Relaxed structures: P42/nmc HfO2(101) on P63/mmc CaIn2P2(0001)

2 cells of HfO2(101) on 3 of CaIn2P2(0001), with [1-1-1] along [1-100]; the film is strained by −1.9% and −3.4% in the plane and +5.2% along its normal. The learned potential PET-MAD placed the film on the substrate, for up to three pairs of terminations. DFT then relaxed up to 6 Å on each side of the interface, with the rest of the substrate held and the rest of the film rigid, and the same atoms of each slab alone.

The interface (9 Ca, 28 Hf, 18 In, 56 O and 18 P atoms), relaxed in r2SCAN+rVV10:
129
Lattice="0 6.9899 0 -6.0534 -3.4949 0 0 0 60.48" pbc="T T F"
In -4.036 -2.331 7.305
In -2.018 1.164 7.305
In 0 4.659 7.305
P -6.053 -1.163 8.561
P -2.017 -1.163 8.561
P -4.035 2.332 8.561
Ca -6.052 -3.492 10.289
Ca -4.034 0.003 10.289
Ca -2.016 3.498 10.289
P -4.036 -2.33 12.107
P -2.018 1.165 12.107
P 0 4.66 12.107
In -2.018 -1.165 13.284
In -4.036 2.33 13.284
In 0 2.33 13.284
In -2.018 -1.165 16.063
In -4.036 2.33 16.063
In 0 2.33 16.063
P -4.036 -2.33 17.24
P -2.018 1.165 17.24
P 0 4.66 17.24
Ca -4.036 0 19.029
Ca 0 0 19.029
Ca -2.018 3.495 19.029
P -2.018 -1.165 20.818
P -4.036 2.33 20.818
P 0 2.33 20.818
In -4.036 -2.33 21.994
In -2.018 1.165 21.994
In 0 4.66 21.994
In -4.036 -2.33 24.774
In -2.018 1.165 24.774
In 0 4.66 24.774
P -2.018 -1.165 25.951
P -4.036 2.33 25.951
P 0 2.33 25.951
Ca -4.017 -0.013 27.737
Ca -6.038 3.485 27.747
Ca -2.048 3.518 27.725
P -2.024 1.204 29.447
P -0.006 4.604 29.456
P -4.004 4.677 29.671
In -0.036 2.314 30.635
In -4.066 2.261 30.688
In -1.912 -1.087 30.775
O -0.257 1.934 32.749
O -3.534 -0.069 33.092
O -0.179 4.877 33.244
O -3.215 3.265 33.34
Hf -1.336 -0.273 33.574
Hf -4.28 -1.91 34.015
Hf -4.333 1.603 33.95
Hf -1.273 3.329 34.053
O -5.535 3.514 34.412
O -2.285 5.259 34.585
O -2.054 1.351 34.752
O -5.31 -0.378 34.919
O -4.332 1.74 36.026
O -1.421 3.413 36.124
O -4.151 -2.213 36.265
O -1.143 -0.404 36.553
Hf -2.209 1.445 36.826
Hf -5.278 -0.279 36.941
Hf -5.271 3.252 37.142
Hf -2.265 5.013 37.134
O -3.378 -0.116 37.588
O -0.283 1.649 37.619
O -0.084 4.768 37.947
O -3.145 3.007 37.96
O -5.333 3.343 39.204
O -2.306 5.09 39.204
O -5.122 -0.528 39.527
O -2.095 1.22 39.527
Hf -3.181 3.108 40.02
Hf -0.154 4.855 40.02
Hf -3.218 -0.329 40.235
Hf -0.191 1.418 40.235
O -4.305 1.561 40.733
O -1.279 3.309 40.733
O -4.092 -2.31 41.053
O -1.065 -0.563 41.053
O -3.286 -0.203 42.288
O -0.259 1.545 42.288
O -3.075 2.917 42.611
O -0.048 4.664 42.611
Hf -4.16 -2.185 43.104
Hf -1.133 -0.438 43.104
Hf -4.198 1.367 43.319
Hf -1.171 3.115 43.319
O -5.285 3.258 43.817
O -2.258 5.005 43.817
O -5.071 -0.614 44.137
O -2.045 1.134 44.137
O -4.265 1.494 45.372
O -1.239 3.241 45.372
O -4.054 4.613 45.696
O -1.028 6.361 45.696
Hf -5.14 -0.489 46.189
Hf -2.113 1.259 46.189
Hf -5.177 3.064 46.404
Hf -2.151 4.812 46.404
O -3.238 -0.288 46.902
O -0.211 1.46 46.902
O -6.051 1.083 47.221
O -3.024 2.831 47.221
O -5.222 3.143 48.463
O -2.195 4.89 48.463
O -5.028 -0.684 48.762
O -2.002 1.063 48.762
Hf -3.083 2.939 49.315
Hf -0.056 4.687 49.315
Hf -3.105 -0.523 49.45
Hf -0.078 1.224 49.45
O -4.186 1.355 50.036
O -1.16 3.103 50.036
O -4.006 4.532 50.282
O -0.979 6.279 50.282
O -3.148 -0.453 51.502
O -0.121 1.294 51.502
O -6.012 1.025 51.723
O -2.985 2.772 51.723
Hf -4.082 -2.328 52.38
Hf -1.055 -0.581 52.38
Hf -4.064 1.159 52.401
Hf -1.037 2.907 52.401
O -5.136 2.999 53.134
O -2.109 4.746 53.134
O -5.025 -0.707 53.298
O -1.999 1.04 53.298

The strained slab of P42/nmc HfO2(101) alone (28 Hf and 56 O atoms), relaxed in r2SCAN+rVV10:
84
Lattice="0 6.9899 0 -6.0534 -3.4949 0 0 0 33.6" pbc="T T F"
O -4.011 -0.603 6.694
O -0.96 1.154 6.694
O -3.861 2.657 6.838
O -0.842 4.427 6.985
Hf -4.959 -2.427 7.381
Hf -1.876 -0.773 7.734
Hf -4.905 1.021 7.672
Hf -1.919 2.747 7.675
O -5.957 2.969 8.309
O -3.075 4.628 8.3
O -5.811 -0.957 8.535
O -2.836 0.891 8.523
O -5.024 1.115 9.752
O -1.942 2.898 9.753
O -1.768 -0.968 9.945
O -4.811 -2.678 10.242
Hf -5.873 -0.843 10.593
Hf -2.869 0.943 10.595
Hf -5.907 2.713 10.769
Hf -2.881 4.461 10.772
O -3.934 -0.623 11.296
O -0.98 1.08 11.292
O -3.754 2.478 11.604
O -0.739 4.248 11.609
O -5.963 2.811 12.854
O -2.936 4.558 12.854
O -5.752 -1.059 13.177
O -2.725 0.688 13.177
Hf -3.811 2.576 13.671
Hf -0.784 4.323 13.671
Hf -3.848 -0.861 13.886
Hf -0.822 0.886 13.886
O -4.936 1.029 14.383
O -1.909 2.777 14.383
O -4.722 4.147 14.703
O -1.695 5.895 14.703
O -3.916 -0.735 15.939
O -0.889 1.013 15.939
O -3.705 2.385 16.262
O -0.678 4.132 16.262
Hf -4.79 -2.717 16.755
Hf -1.764 -0.97 16.755
Hf -4.828 0.835 16.97
Hf -1.801 2.583 16.97
O -5.915 2.726 17.468
O -2.889 4.473 17.468
O -5.701 -1.146 17.787
O -2.675 0.602 17.787
O -4.895 0.962 19.023
O -1.869 2.709 19.023
O -4.684 4.082 19.346
O -1.658 5.829 19.346
Hf -5.77 -1.02 19.839
Hf -2.743 0.727 19.839
Hf -5.807 2.532 20.054
Hf -2.781 4.28 20.054
O -3.868 -0.82 20.552
O -0.841 0.928 20.552
O -3.654 2.299 20.872
O -0.628 4.046 20.872
O -5.852 2.611 22.113
O -2.825 4.358 22.113
O -5.658 -1.216 22.412
O -2.632 0.532 22.412
Hf -3.713 2.408 22.965
Hf -0.686 4.155 22.965
Hf -3.735 -1.055 23.1
Hf -0.708 0.692 23.1
O -4.816 0.823 23.686
O -1.79 2.571 23.686
O -4.636 4 23.932
O -1.609 5.747 23.932
O -3.778 -0.985 25.152
O -0.751 0.763 25.152
O -3.615 2.24 25.374
O -0.588 3.988 25.374
Hf -4.712 4.13 26.03
Hf -1.685 5.877 26.03
Hf -4.694 0.627 26.052
Hf -1.667 2.375 26.052
O -5.766 2.467 26.785
O -2.739 4.214 26.785
O -5.655 -1.239 26.948
O -2.629 0.508 26.948
